Relaxed structures from a DFT study of an O vacancy in a stack of amorphous HfO2 between TaN(001) electrodes with 4.8 more O per nm²

They can include metastable forms and reference structures, such as a clean host or a free molecule. Learned potentials proposed many of the starting structures, and made any amorphous part.

A periodic cell (Hf57N65O125Ta65), relaxed in r2SCAN:
312
Lattice="11.2093 0 0 0 11.2093 0 -0.2153 0.2225 28.7962" pbc="T T T"
Ta 10.744 0.145 0.031
Ta 7.092 6.273 0.042
Ta 3.63 1.138 0.062
N 5.806 1.328 0.062
Ta 7.859 1.91 0.089
Ta 1.032 2.769 0.128
Ta 5.499 3.588 0.091
Ta 9.7 4.275 0.145
Ta 1.935 9.76 0.088
N 4.119 10.162 0.124
N 8.332 10.798 0.11
N 3.25 3.235 0.19
N 0.571 4.883 0.235
N 5.012 5.727 0.171
N 9.241 6.588 0.24
N 6.809 8.358 0.202
N 11.005 9.231 0.182
N 2.311 7.629 0.258
N 2.827 5.425 1.562
N 0.178 7.051 2.025
N 6.181 10.391 2.034
Ta 1.588 0.519 2.088
Ta 10.248 2.36 2.092
Ta 7.584 3.922 2.068
N 4.539 7.985 2.111
N 8.943 8.763 2.094
N 3.68 1.267 2.155
N 10.56 0.112 2.348
Ta 5.876 1.342 2.33
N 8.09 1.76 2.286
Ta 3.163 3.468 2.319
N 5.392 3.57 2.321
N 7.028 6.079 2.259
N 2.025 9.522 2.291
Ta 4.056 10.244 2.271
Ta 8.285 10.786 2.272
N 1.141 2.76 2.402
N 9.773 4.481 2.439
Ta 0.823 5.005 2.366
Ta 4.819 5.744 2.394
Ta 9.184 6.644 2.384
Ta 2.4 7.344 2.368
Ta 6.774 8.316 2.362
Ta 11.114 9.182 2.37
N 1.591 0.622 4.311
Ta 3.732 0.898 4.278
N 10.095 2.211 4.314
N 7.5 3.997 4.337
Ta 0.34 7.06 4.292
Ta 4.529 7.788 4.347
Ta 7.258 6.251 4.441
Ta 8.747 8.621 4.402
Ta 6.327 10.614 4.362
N 8.549 10.851 4.415
Ta 7.911 1.798 4.461
N 3.161 3.083 4.528
Ta 5.245 3.71 4.519
Ta 2.855 5.349 4.535
Ta 1.832 9.694 4.486
N 4.115 9.992 4.543
Ta 10.681 0.117 4.628
N 5.742 1.563 4.591
Ta 1.022 2.687 4.649
N 0.646 4.897 4.594
N 9.471 6.535 4.561
N 2.415 7.575 4.644
N 6.58 8.418 4.637
N 10.883 9.112 4.56
Ta 9.702 4.39 4.687
N 5.075 5.801 4.704
N 3.531 0.955 6.508
N 6.282 10.602 6.547
Ta 1.391 0.685 6.621
N 7.905 1.797 6.627
Ta 10.107 2.426 6.626
Ta 7.752 4.01 6.591
N 0.252 7.048 6.643
N 4.453 7.941 6.604
N 8.809 8.754 6.637
N 1.995 9.76 6.649
Ta 8.448 10.806 6.606
Ta 3.384 3.118 6.739
N 5.574 3.698 6.676
Ta 0.622 4.76 6.732
N 7.159 6.197 6.67
Ta 9.317 6.756 6.724
Ta 11.02 9.3 6.721
Ta 5.638 1.503 6.805
N 2.781 5.348 6.753
N 10.472 0.251 6.947
N 1.122 2.762 6.949
Ta 2.326 7.602 6.889
Ta 6.568 8.384 6.867
Ta 4.18 10.115 6.852
Ta 4.981 5.802 6.995
N 9.776 4.611 7.052
N 8.39 10.837 8.724
N 1.553 0.53 8.767
Ta 3.784 0.973 8.833
Ta 8.052 2.116 8.769
N 10.138 2.345 8.752
N 7.622 4.113 8.788
Ta 6.311 10.341 8.8
N 3.094 3.053 8.873
Ta 5.26 3.638 8.911
N 0.672 5.077 8.861
Ta 7.202 6.173 8.903
N 9.306 6.807 8.858
Ta 2.003 9.547 8.909
N 5.962 1.446 8.975
Ta 2.864 5.222 8.999
Ta 0.402 7.254 8.966
Ta 4.595 7.839 8.954
N 10.914 9.228 8.963
N 2.543 7.367 9.064
N 6.88 8.296 9.072
N 4.128 9.978 9.078
Ta 10.385 11.177 9.162
Ta 9.895 4.49 9.343
N 5.015 5.738 9.299
Ta 0.929 2.422 9.484
Ta 8.806 8.728 9.695
O 11.084 0.959 10.699
O 7.939 2.203 10.761
O 10.997 3.525 10.846
O 6.226 10.515 10.801
O 4.052 0.821 10.921
O 5.151 3.472 10.876
O 2.663 4.939 10.941
O 7.207 5.868 10.895
O 9.443 10.275 10.908
O 0.68 7.169 11.018
O 2.23 9.623 10.971
O 9.771 5.458 11.06
O 4.701 7.881 11.085
O 1.89 2.213 11.179
Hf 6.057 1.31 11.328
O 8.503 8.087 11.468
Hf 5.302 5.946 11.554
Hf 4.272 9.961 11.611
Hf 0.7 5.241 11.925
Hf 3.455 3.097 12.245
Hf 0.818 0.937 12.51
Hf 8.651 6.258 12.529
Hf 1.358 8.517 12.508
Hf 8.852 2.553 12.561
O 0.229 10.226 12.7
Hf 9.359 9.596 12.821
O 7.585 1.033 12.857
O 5.25 2.357 13.011
O 7.962 4.268 13.034
O 4.34 4.906 13.021
O 5.293 10.971 13.042
O 6.535 6.604 13.095
O 1.856 4.053 13.231
O 10.365 7.904 13.193
O 1.652 6.582 13.343
O 3.214 9.165 13.284
O 2.599 1.326 13.376
O 10.539 1.922 13.416
O 10.531 5.367 13.482
O 7.737 8.951 14.13
Hf 6.066 1.085 14.301
Hf 3.007 5.22 14.543
O 9.479 10.799 14.466
O 4.289 6.968 14.661
O 8.481 6.254 14.808
Hf 6.329 7.553 14.824
O 1.21 8.598 14.813
Hf -0.105 6.765 14.859
Hf 7.486 4.304 15.005
O 0.675 0.472 15.15
O 3.383 3.204 15.118
Hf 3.301 8.56 15.336
Hf 2.579 1.19 15.377
Hf 9.952 1.424 15.472
O 4.509 0.688 15.592
O 5.21 9.224 15.687
O 7.126 0.182 15.786
O 6.171 3.015 15.836
O 1.652 6.198 15.845
O 10.056 8.351 15.881
Hf 8.369 9.77 15.937
O 6.337 5.885 16.088
Hf 0.394 9.851 16.149
O -0.121 2.887 16.217
O 2.551 10.321 16.454
O 10.546 5.748 16.744
O 7.394 8.088 16.66
O 8.42 4.327 16.841
O 3.766 5.138 16.756
Hf 4.361 3.225 16.935
Hf 8.629 6.481 16.907
O 9.907 10.832 16.876
Hf 5.523 10.766 17.056
O 2.693 2.029 17.221
O 3.523 7.667 17.248
O 9.001 1.824 17.459
Hf 10.393 3.904 17.686
O 5.45 1.587 17.839
Hf 2.137 6.205 17.839
Hf 5.273 6.4 17.854
O 0.865 8.894 17.881
O 7.247 10.193 17.933
O 0.841 0.496 18.105
Hf 7.264 2.747 18.07
O 1.268 4.331 18.393
O 5.764 4.261 18.363
O 9.452 7.602 18.4
O 7.353 6.298 18.648
Hf 2.317 10.299 18.705
Hf 10.115 0.409 18.788
O 4.467 10.61 18.798
Hf 1.72 2.303 18.959
O 5.626 8.082 19.11
Hf 7.664 8.529 19.097
O 10.896 2.428 19.153
O 3.676 3.083 19.218
O 3.766 5.913 19.162
O 8.547 3.713 19.328
O 1.014 6.784 19.498
O 9.364 9.846 19.498
Hf 10.908 8.4 19.57
Hf 4.726 1.326 19.828
O 6.814 1.645 19.796
O 2.693 0.807 19.963
O 0.695 10.154 20.082
O 2.902 9.008 20.154
O 10.338 5.017 20.314
O 9.193 1.183 20.428
Hf 4.549 4.497 20.384
Hf 8.234 5.432 20.402
O 8.465 7.395 20.768
Hf 4.836 9.083 20.785
Hf 10.045 2.95 20.996
O 7.047 9.481 20.961
Hf 1.117 5.408 21.053
O 6.365 4.927 21.224
Hf 7.502 0.376 21.287
O 1.013 3.208 21.271
O 5.325 11.287 21.354
O 4.892 2.734 21.497
O 3.11 5.01 21.652
O 10.919 8.428 21.71
O 4.804 7.425 21.822
Hf 1.683 9.556 21.867
O 8.605 4.173 22.115
O 1.922 7.209 22.114
Hf 8.637 8.618 22.386
O 3.596 9.934 22.395
O 8.946 10.633 22.418
O 0.875 11.264 22.61
O 7.23 1.699 22.71
O 10.393 1.939 22.681
Hf 6.327 3.518 22.844
O 0.141 5.364 22.766
Hf 3.73 6.433 23.145
O 9.378 6.898 23.177
Hf 4.452 0.298 23.317
Hf 1.081 2.372 23.298
Hf 0.326 7.372 23.503
Hf 10.388 11.134 23.73
O 2.834 1.388 23.907
O 4.83 4.737 23.864
Hf 9.448 4.907 23.852
O 7.428 8.427 24.012
O 1.501 9.028 24.011
O 6.243 10.848 24.006
O 10.068 9.074 24.201
O 5.296 2.149 24.334
O 2.13 3.811 24.338
O 4.559 7.946 24.526
O 7.579 3.493 24.552
O 10.771 3.565 24.649
O 2.157 6.615 24.613
O 9.057 1.016 24.812
O 0.501 1.137 24.982
O 8.098 5.846 24.999
O 3.779 10.436 25.013
Hf 7.117 1.341 25.051
O 10.701 6.271 25.089
Hf 8.966 7.667 25.328
Hf 6.066 9.286 25.304
Hf 3.93 3.43 25.38
Hf 2.861 8.43 25.507
Hf 0.988 4.9 25.696
Hf 2.265 0.395 25.766
Hf 10.068 2.266 26.304
Hf 7.382 4.515 26.409
O 7.843 8.966 26.522
O 6.345 11.183 26.513
O 2.874 4.73 26.589
O 3.389 1.728 26.672
O 7.824 2.26 26.789
O 5.399 3.814 26.768
O 9.411 4.348 26.833
O 1.916 9.861 26.793
O 0.65 3.207 26.904
O 10.323 0.354 26.958
O 6.799 6.417 26.969
O 1.033 6.511 27.092
O 3.516 7.252 27.076
O 10.033 8.009 27.061
O 5.077 9.125 27.083
Ta 2.622 5.846 28.281
Ta 8.696 8.925 28.376
Ta 6 10.591 28.352
N 1.365 0.927 28.567
N 9.822 2.4 28.646
N 7.354 4.332 28.635
Ta -0.039 7.283 28.605
Ta 4.355 8.122 28.695

A periodic cell (Hf57N65O125Ta65, net moment 1 μB), relaxed in HSE06:
312
Lattice="11.2093 0 0 0 11.2093 0 -0.2153 0.2225 28.7962" pbc="T T T"
Ta 10.767 0.131 0.03
Ta 3.628 1.118 0.06
N 5.834 1.307 0.082
Ta 7.874 1.898 0.097
Ta 1.075 2.73 0.127
Ta 5.539 3.567 0.09
Ta 7.151 6.269 0.084
Ta 1.984 9.749 0.092
N 4.153 10.154 0.135
N 8.373 10.789 0.13
N 3.291 3.203 0.18
Ta 9.719 4.258 0.164
N 0.585 4.853 0.243
N 5.069 5.709 0.164
N 9.296 6.549 0.242
N 6.846 8.34 0.222
N 11.075 9.218 0.197
N 2.346 7.624 0.267
N 2.875 5.398 1.54
Ta 1.651 0.531 2.037
Ta 10.275 2.368 2.117
Ta 7.598 3.884 2.07
N 0.233 7.028 2.063
N 4.582 7.961 2.114
N 8.979 8.736 2.063
N 6.237 10.365 2.067
N 3.734 1.237 2.151
N 10.608 0.118 2.31
Ta 5.914 1.324 2.336
N 8.133 1.724 2.257
N 1.189 2.741 2.349
Ta 3.206 3.441 2.296
N 5.42 3.55 2.311
Ta 0.879 4.974 2.342
N 7.063 6.048 2.268
N 2.055 9.523 2.277
Ta 4.094 10.224 2.294
Ta 8.341 10.742 2.271
N 9.799 4.489 2.421
Ta 4.858 5.728 2.38
Ta 9.228 6.637 2.382
Ta 2.445 7.303 2.362
Ta 6.822 8.284 2.366
Ta 11.142 9.177 2.408
N 1.64 0.662 4.242
Ta 3.752 0.868 4.258
N 10.095 2.186 4.323
N 7.508 3.96 4.319
Ta 0.243 7.119 4.312
Ta 4.575 7.779 4.329
Ta 7.885 1.757 4.4
Ta 7.266 6.22 4.412
Ta 8.804 8.7 4.382
Ta 6.349 10.595 4.38
N 8.586 10.891 4.416
Ta 10.77 0.115 4.549
Ta 1.046 2.746 4.542
N 3.201 3.073 4.494
Ta 5.283 3.719 4.516
N 0.631 4.954 4.524
Ta 2.862 5.334 4.493
N 2.394 7.561 4.539
Ta 1.849 9.704 4.469
N 4.134 9.969 4.54
N 5.734 1.553 4.567
Ta 9.704 4.401 4.646
N 9.409 6.574 4.642
N 6.654 8.392 4.65
N 5.088 5.793 4.685
N 10.913 9.171 4.678
Ta 1.445 0.631 6.537
N 3.567 0.953 6.476
N 6.306 10.606 6.545
N 7.942 1.788 6.561
Ta 10.108 2.468 6.566
Ta 7.758 4.019 6.557
N 4.487 7.967 6.588
N 2.055 9.72 6.65
Ta 8.416 10.748 6.595
Ta 3.409 3.087 6.686
N 5.579 3.719 6.681
Ta 0.662 4.755 6.686
N 2.783 5.328 6.662
N 7.156 6.196 6.666
N 0.307 7.001 6.669
Ta 2.405 7.585 6.711
N 8.854 8.742 6.65
N 10.49 0.192 6.755
Ta 5.664 1.524 6.75
N 1.146 2.721 6.805
Ta 4.233 10.133 6.834
Ta 9.327 6.756 6.865
Ta 6.595 8.36 6.875
Ta 11.087 9.169 6.933
N 9.79 4.615 6.977
Ta 4.923 5.796 6.951
N 1.565 0.621 8.716
Ta 8.078 2.074 8.684
N 10.199 2.354 8.687
N 7.592 4.094 8.742
N 8.459 10.902 8.706
Ta 3.793 0.942 8.771
N 3.102 3.091 8.817
N 0.727 4.908 8.774
N 2.423 7.453 8.824
Ta 6.369 10.379 8.769
Ta 10.618 0.07 8.885
N 5.949 1.473 8.917
Ta 5.243 3.696 8.874
Ta 2.935 5.25 8.883
Ta 7.312 6.19 8.876
Ta 0.222 7.192 8.935
Ta 4.554 7.839 8.886
Ta 1.823 9.656 8.898
N 7.02 8.354 9.048
N 4.069 9.963 8.999
N 9.364 6.644 9.075
N 5.079 5.786 9.204
N 10.809 9.223 9.19
Ta 9.795 4.393 9.309
Ta 0.975 2.639 9.412
Ta 8.863 8.86 9.873
O 10.995 1.004 10.617
O 7.956 2.004 10.666
O 6.165 10.562 10.735
O -0.064 3.732 10.821
O 4.021 0.817 10.884
O 5.173 3.432 10.856
O 2.896 5.123 10.936
O 7.019 5.953 10.865
O 2.169 9.639 10.914
O 0.668 7.126 10.996
O 4.604 7.899 11.013
O 1.883 2.283 11.093
O 9.019 4.562 11.124
O 8.995 10.249 11.164
Hf 6.034 1.34 11.293
Hf 5.101 5.945 11.494
Hf 4.216 9.961 11.503
O 8.744 7.864 11.553
Hf 0.899 5.292 11.925
Hf 3.452 3.08 12.22
Hf 8.866 2.763 12.28
Hf 0.705 1.021 12.393
Hf 8.398 6.041 12.441
Hf 1.33 8.571 12.497
O 0.216 10.321 12.654
Hf 9.356 9.523 12.946
O 7.494 1.413 12.959
O 5.077 2.231 13.019
O 5.329 10.843 12.979
O 4.374 4.851 13.07
O 6.429 6.598 13.078
O 1.908 4.09 13.225
O 7.755 4.139 13.223
O 10.473 5.505 13.213
O 3.178 9.213 13.249
O 10.63 8.058 13.276
O 2.453 1.386 13.367
O 10.406 1.967 13.358
O 1.7 6.62 13.359
Hf 5.957 0.937 14.232
O 7.712 8.968 14.153
O 9.388 10.856 14.474
Hf 3.054 5.233 14.588
O 4.27 7.007 14.662
O 8.416 6.263 14.776
Hf -0.092 6.773 14.79
Hf 6.318 7.57 14.801
O 1.255 8.597 14.904
Hf 7.358 4.378 15.145
O 0.616 0.487 15.234
O 3.335 3.215 15.194
Hf 3.311 8.623 15.321
Hf 2.518 1.246 15.376
Hf 9.954 1.413 15.446
O 4.441 0.707 15.6
O 5.218 9.269 15.685
O 7.065 0.21 15.783
O 1.623 6.138 15.834
O 10.033 8.359 15.864
O 6.155 3.035 15.974
Hf 8.321 9.809 15.975
O 6.282 5.912 16.094
O 11.057 2.917 16.174
Hf 0.393 9.836 16.205
O 2.527 10.342 16.499
O 7.373 8.099 16.646
O 10.528 5.764 16.688
O 3.768 5.157 16.77
O 8.403 4.39 16.904
Hf 8.655 6.544 16.902
O 9.883 10.849 16.868
Hf 4.301 3.223 17.015
Hf 5.485 10.803 17.084
O 3.512 7.675 17.228
O 2.636 2.009 17.266
O 8.966 1.851 17.437
Hf 10.394 3.929 17.651
Hf 2.123 6.216 17.826
O 5.403 1.597 17.879
Hf 5.248 6.439 17.88
O 0.855 8.901 17.925
O 7.23 10.201 17.918
Hf 7.23 2.768 18.102
O 0.785 0.488 18.206
O 1.244 4.339 18.372
O 5.733 4.283 18.424
O 9.45 7.644 18.395
O 7.359 6.336 18.65
Hf 10.04 0.468 18.766
Hf 2.304 10.303 18.757
O 4.458 10.622 18.831
Hf 1.681 2.311 19.016
O 10.85 2.468 19.135
O 5.625 8.101 19.127
Hf 7.661 8.544 19.12
O 3.643 3.097 19.239
O 3.746 5.932 19.165
O 8.5 3.715 19.374
O 0.996 6.784 19.498
O 9.369 9.879 19.49
Hf 10.895 8.414 19.616
O 6.801 1.606 19.793
Hf 4.707 1.332 19.873
O 2.682 0.817 19.994
O 2.934 9.008 20.182
O 0.74 10.09 20.151
O 10.318 5.029 20.327
O 9.179 1.201 20.449
Hf 4.549 4.517 20.395
Hf 8.22 5.444 20.416
O 8.486 7.417 20.772
Hf 4.842 9.085 20.824
Hf 10.031 2.971 21.004
O 7.048 9.491 20.97
Hf 1.11 5.419 21.06
O 1.007 3.212 21.246
Hf 7.494 0.381 21.312
O 6.359 4.946 21.253
O 5.319 11.299 21.398
O 4.902 2.761 21.488
O 3.1 5.026 21.657
O 10.9 8.418 21.745
O 4.808 7.417 21.842
Hf 1.703 9.525 21.91
O 8.601 4.183 22.132
O 1.911 7.217 22.129
Hf 8.649 8.613 22.42
O 3.612 9.919 22.429
O 8.938 10.628 22.435
O 0.873 11.241 22.646
O 7.222 1.704 22.729
O 10.408 1.947 22.681
O 0.138 5.36 22.771
Hf 6.325 3.522 22.868
Hf 3.735 6.428 23.166
O 9.377 6.889 23.204
Hf 1.079 2.363 23.326
Hf 4.447 0.279 23.374
Hf 0.322 7.361 23.527
Hf 10.383 11.131 23.74
O 2.829 1.374 23.938
O 4.825 4.731 23.877
Hf 9.461 4.902 23.869
O 7.438 8.418 24.045
O 1.498 9.006 24.038
O 6.244 10.846 24.056
O 10.06 9.067 24.215
O 5.294 2.143 24.344
O 2.134 3.796 24.366
O 4.565 7.942 24.549
O 7.569 3.486 24.573
O 2.163 6.604 24.622
O 10.785 3.559 24.662
O 9.06 1.026 24.822
O 0.499 1.131 24.994
O 8.115 5.826 25.018
O 3.763 10.427 25.05
Hf 7.122 1.341 25.074
O 10.709 6.258 25.105
Hf 3.933 3.421 25.404
Hf 8.966 7.652 25.359
Hf 6.095 9.278 25.352
Hf 2.869 8.415 25.525
Hf 0.996 4.892 25.727
Hf 2.254 0.388 25.803
Hf 10.08 2.26 26.319
Hf 7.406 4.505 26.438
O 2.886 4.736 26.601
O 7.868 8.955 26.552
O 6.371 11.165 26.553
O 3.409 1.714 26.677
O 7.848 2.252 26.805
O 5.422 3.803 26.777
O 9.438 4.322 26.848
O 1.93 9.837 26.809
O 0.672 3.186 26.91
O 10.317 0.345 26.969
O 6.877 6.41 27.009
O 1.046 6.512 27.118
O 3.545 7.253 27.087
O 10.059 8.016 27.071
O 5.118 9.11 27.122
Ta 2.657 5.868 28.282
Ta 8.754 8.907 28.41
Ta 6.03 10.557 28.386
N 1.375 0.887 28.526
Ta -0.042 7.288 28.624
N 9.856 2.384 28.681
N 7.381 4.313 28.655
Ta 4.381 8.102 28.728

A periodic cell (Hf57N65O125Ta65), relaxed in HSE06:
312
Lattice="11.2093 0 0 0 11.2093 0 -0.2153 0.2225 28.7962" pbc="T T T"
Ta 10.744 0.169 0.041
Ta 3.616 1.131 0.098
N 5.813 1.336 0.103
Ta 7.865 1.919 0.119
Ta 1.027 2.747 0.146
Ta 5.51 3.602 0.129
Ta 7.081 6.245 0.059
Ta 1.953 9.758 0.11
N 8.33 10.801 0.134
N 3.258 3.207 0.214
Ta 9.728 4.262 0.167
N 5.01 5.717 0.184
N 9.227 6.55 0.249
N 6.814 8.336 0.226
N 11.041 9.253 0.184
N 4.127 10.164 0.151
N 0.563 4.859 0.257
N 2.317 7.629 0.276
N 2.829 5.412 1.567
N 0.169 7.037 2.032
Ta 1.619 0.496 2.108
Ta 10.255 2.352 2.109
Ta 7.524 3.904 2.093
N 4.546 7.974 2.146
N 8.96 8.744 2.055
N 6.172 10.393 2.071
N 3.71 1.244 2.179
N 10.582 0.093 2.344
N 8.099 1.748 2.287
Ta 3.159 3.459 2.316
N 5.366 3.549 2.349
N 7.019 6.108 2.291
N 1.997 9.499 2.318
Ta 4.024 10.225 2.301
Ta 8.302 10.757 2.258
Ta 5.905 1.321 2.363
N 1.144 2.749 2.406
N 9.735 4.469 2.427
Ta 0.821 4.998 2.373
Ta 4.819 5.74 2.417
Ta 9.171 6.635 2.401
Ta 2.391 7.328 2.374
Ta 6.8 8.364 2.364
Ta 11.106 9.146 2.372
N 1.568 0.603 4.333
Ta 3.704 0.871 4.295
N 10.099 2.216 4.332
N 7.478 3.977 4.348
Ta 0.337 7.041 4.285
Ta 7.884 1.791 4.443
Ta 4.5 7.758 4.357
Ta 8.75 8.622 4.375
Ta 6.328 10.604 4.389
N 8.542 10.857 4.409
N 3.165 3.071 4.509
Ta 5.226 3.716 4.54
Ta 2.85 5.338 4.546
Ta 7.287 6.197 4.481
N 10.899 9.106 4.532
Ta 1.843 9.691 4.519
N 4.123 9.965 4.548
Ta 10.664 0.111 4.635
N 5.712 1.554 4.584
N 0.635 4.878 4.592
N 9.476 6.55 4.564
N 2.399 7.57 4.631
N 6.578 8.367 4.609
Ta 1.05 2.672 4.65
Ta 9.685 4.398 4.684
N 5.074 5.794 4.703
N 3.526 0.937 6.504
Ta 1.386 0.693 6.628
N 7.917 1.784 6.615
Ta 10.105 2.442 6.604
Ta 7.728 3.998 6.591
N 0.242 7.047 6.639
N 4.434 7.946 6.6
N 8.8 8.736 6.614
N 6.313 10.599 6.562
Ta 8.483 10.796 6.598
Ta 3.371 3.087 6.712
N 5.545 3.689 6.692
Ta 0.603 4.744 6.723
N 7.162 6.191 6.678
Ta 9.333 6.75 6.721
Ta 10.987 9.31 6.676
N 1.981 9.762 6.671
Ta 5.641 1.487 6.776
N 2.772 5.327 6.755
Ta 4.202 10.118 6.805
N 10.481 0.264 6.93
Ta 2.31 7.594 6.875
Ta 6.555 8.377 6.852
N 1.109 2.76 6.963
N 9.751 4.612 7.039
Ta 4.977 5.815 6.993
N 1.558 0.528 8.749
N 10.117 2.327 8.732
N 8.402 10.814 8.707
Ta 3.793 0.98 8.797
Ta 8.039 2.121 8.755
N 3.116 3.066 8.841
N 7.608 4.111 8.786
N 0.669 5.088 8.824
N 9.286 6.809 8.837
Ta 6.314 10.312 8.781
N 5.96 1.443 8.945
Ta 5.258 3.642 8.905
Ta 7.181 6.165 8.892
Ta 4.602 7.839 8.931
N 10.925 9.21 8.923
Ta 2 9.516 8.889
Ta 2.865 5.236 8.975
Ta 0.4 7.239 8.951
N 4.116 9.978 9.011
N 2.542 7.363 9.053
N 6.859 8.269 9.066
Ta 10.397 11.158 9.126
Ta 9.883 4.473 9.311
N 5.008 5.739 9.291
Ta 0.912 2.429 9.438
Ta 8.794 8.732 9.657
O 11.083 0.965 10.646
O 7.931 2.189 10.74
O 5.15 3.437 10.85
O 11.015 3.534 10.796
O 6.208 10.519 10.773
O 4.037 0.802 10.885
O 2.634 4.923 10.907
O 7.199 5.874 10.881
O 2.23 9.608 10.945
O 9.47 10.258 10.869
O 9.749 5.425 11.039
O 0.669 7.163 10.998
O 1.883 2.215 11.134
O 4.696 7.901 11.059
Hf 6.027 1.316 11.307
O 8.522 8.089 11.438
Hf 5.302 5.988 11.545
Hf 4.262 9.968 11.587
Hf 0.685 5.245 11.904
Hf 3.427 3.119 12.2
Hf 0.807 0.956 12.461
Hf 8.819 2.572 12.546
Hf 8.638 6.257 12.503
Hf 1.357 8.522 12.495
O 0.239 10.242 12.675
O 7.536 1.082 12.845
Hf 9.371 9.595 12.79
O 5.194 2.357 12.992
O 7.935 4.284 13.03
O 4.318 4.926 12.979
O 5.277 10.985 13.013
O 6.528 6.638 13.069
O 1.851 4.07 13.212
O 10.39 7.929 13.182
O 1.639 6.59 13.331
O 3.208 9.167 13.266
O 2.559 1.358 13.364
O 10.516 1.923 13.371
O 10.513 5.397 13.456
O 7.749 8.946 14.109
Hf 6.025 1.1 14.282
O 9.447 10.825 14.414
Hf 3.003 5.231 14.527
O 4.29 6.976 14.653
O 8.451 6.262 14.797
Hf -0.097 6.782 14.842
Hf 6.34 7.558 14.817
O 1.22 8.606 14.813
Hf 7.492 4.308 15.011
O 3.354 3.222 15.139
O 0.662 0.48 15.154
Hf 3.308 8.571 15.328
Hf 2.559 1.217 15.367
Hf 9.944 1.429 15.428
O 4.488 0.702 15.591
O 5.215 9.228 15.683
O 7.102 0.182 15.751
O 6.155 3.046 15.834
O 1.655 6.198 15.836
O 10.066 8.375 15.865
Hf 8.372 9.786 15.9
O 6.342 5.909 16.1
O 11.075 2.884 16.192
Hf 0.407 9.856 16.157
O 2.539 10.325 16.454
O 7.411 8.109 16.645
O 10.532 5.756 16.706
O 8.416 4.342 16.849
O 3.774 5.149 16.761
O 9.908 10.866 16.823
Hf 4.347 3.232 16.946
Hf 8.623 6.497 16.905
Hf 5.531 10.781 17.046
O 2.681 2.018 17.231
O 3.531 7.669 17.24
O 8.981 1.841 17.444
Hf 10.405 3.916 17.651
O 5.459 1.608 17.837
Hf 2.155 6.202 17.831
Hf 5.277 6.416 17.859
O 0.87 8.902 17.888
O 7.262 10.211 17.914
Hf 7.257 2.779 18.085
O 0.813 0.482 18.16
O 1.26 4.329 18.357
O 5.757 4.273 18.378
O 9.459 7.601 18.401
Hf 10.061 0.464 18.738
O 7.36 6.314 18.651
Hf 2.324 10.292 18.728
O 4.472 10.639 18.783
Hf 1.712 2.304 18.967
O 10.884 2.454 19.138
O 5.65 8.1 19.114
Hf 7.685 8.551 19.09
O 3.672 3.087 19.219
O 3.774 5.919 19.163
O 8.547 3.732 19.342
O 1.027 6.779 19.497
O 9.405 9.868 19.457
Hf 10.92 8.404 19.579
Hf 4.727 1.325 19.827
O 6.811 1.654 19.799
O 2.697 0.815 19.961
O 0.768 10.082 20.125
O 2.967 9.012 20.164
O 10.339 5.032 20.345
O 9.193 1.199 20.427
Hf 4.554 4.5 20.388
Hf 8.237 5.445 20.417
O 8.466 7.413 20.774
Hf 4.871 9.075 20.808
Hf 10.053 2.968 20.995
O 7.075 9.507 20.95
Hf 1.12 5.423 21.07
O 6.368 4.925 21.24
Hf 7.505 0.395 21.296
O 1.015 3.225 21.267
O 5.334 11.296 21.364
O 4.892 2.746 21.498
O 3.118 5.032 21.658
O 10.911 8.413 21.725
O 4.832 7.425 21.852
Hf 1.721 9.526 21.89
O 8.617 4.183 22.129
O 1.93 7.227 22.131
Hf 8.658 8.623 22.402
O 3.628 9.925 22.415
O 8.944 10.639 22.424
O 0.877 11.231 22.631
O 7.216 1.702 22.733
O 10.417 1.944 22.679
O 0.155 5.376 22.787
Hf 6.314 3.516 22.864
Hf 3.746 6.436 23.166
O 9.379 6.9 23.201
Hf 4.467 0.29 23.34
Hf 1.094 2.371 23.317
Hf 0.334 7.377 23.523
Hf 10.39 11.151 23.724
O 2.835 1.364 23.904
O 4.827 4.736 23.889
Hf 9.459 4.921 23.869
O 7.45 8.441 24.039
O 1.519 9.014 24.039
O 6.249 10.851 24.056
O 10.08 9.081 24.204
O 5.292 2.15 24.361
O 2.141 3.788 24.382
O 7.567 3.502 24.573
O 2.173 6.61 24.629
O 4.573 7.943 24.56
O 10.776 3.576 24.665
O 9.061 1.033 24.829
O 0.506 1.142 24.984
O 8.128 5.848 25.049
O 3.783 10.433 25.032
Hf 7.121 1.345 25.077
O 10.716 6.279 25.103
Hf 8.981 7.678 25.348
Hf 6.091 9.281 25.349
Hf 3.942 3.436 25.428
Hf 2.877 8.43 25.53
Hf 0.996 4.903 25.722
Hf 2.271 0.39 25.765
Hf 10.076 2.276 26.316
Hf 7.397 4.505 26.437
O 2.877 4.739 26.624
O 7.853 8.938 26.562
O 6.359 11.169 26.558
O 3.381 1.716 26.694
O 7.827 2.265 26.811
O 5.412 3.815 26.802
O 1.932 9.873 26.815
O 0.657 3.199 26.923
O 9.425 4.337 26.863
O 10.332 0.368 26.979
O 6.785 6.396 27.004
O 1.032 6.494 27.129
O 3.52 7.262 27.106
O 10.046 8.005 27.085
O 5.088 9.123 27.121
Ta 2.627 5.867 28.301
Ta 8.751 8.884 28.424
Ta 6.003 10.564 28.384
N 1.36 0.91 28.612
Ta -0.05 7.289 28.646
N 9.826 2.406 28.668
N 7.378 4.328 28.668
Ta 4.357 8.118 28.736
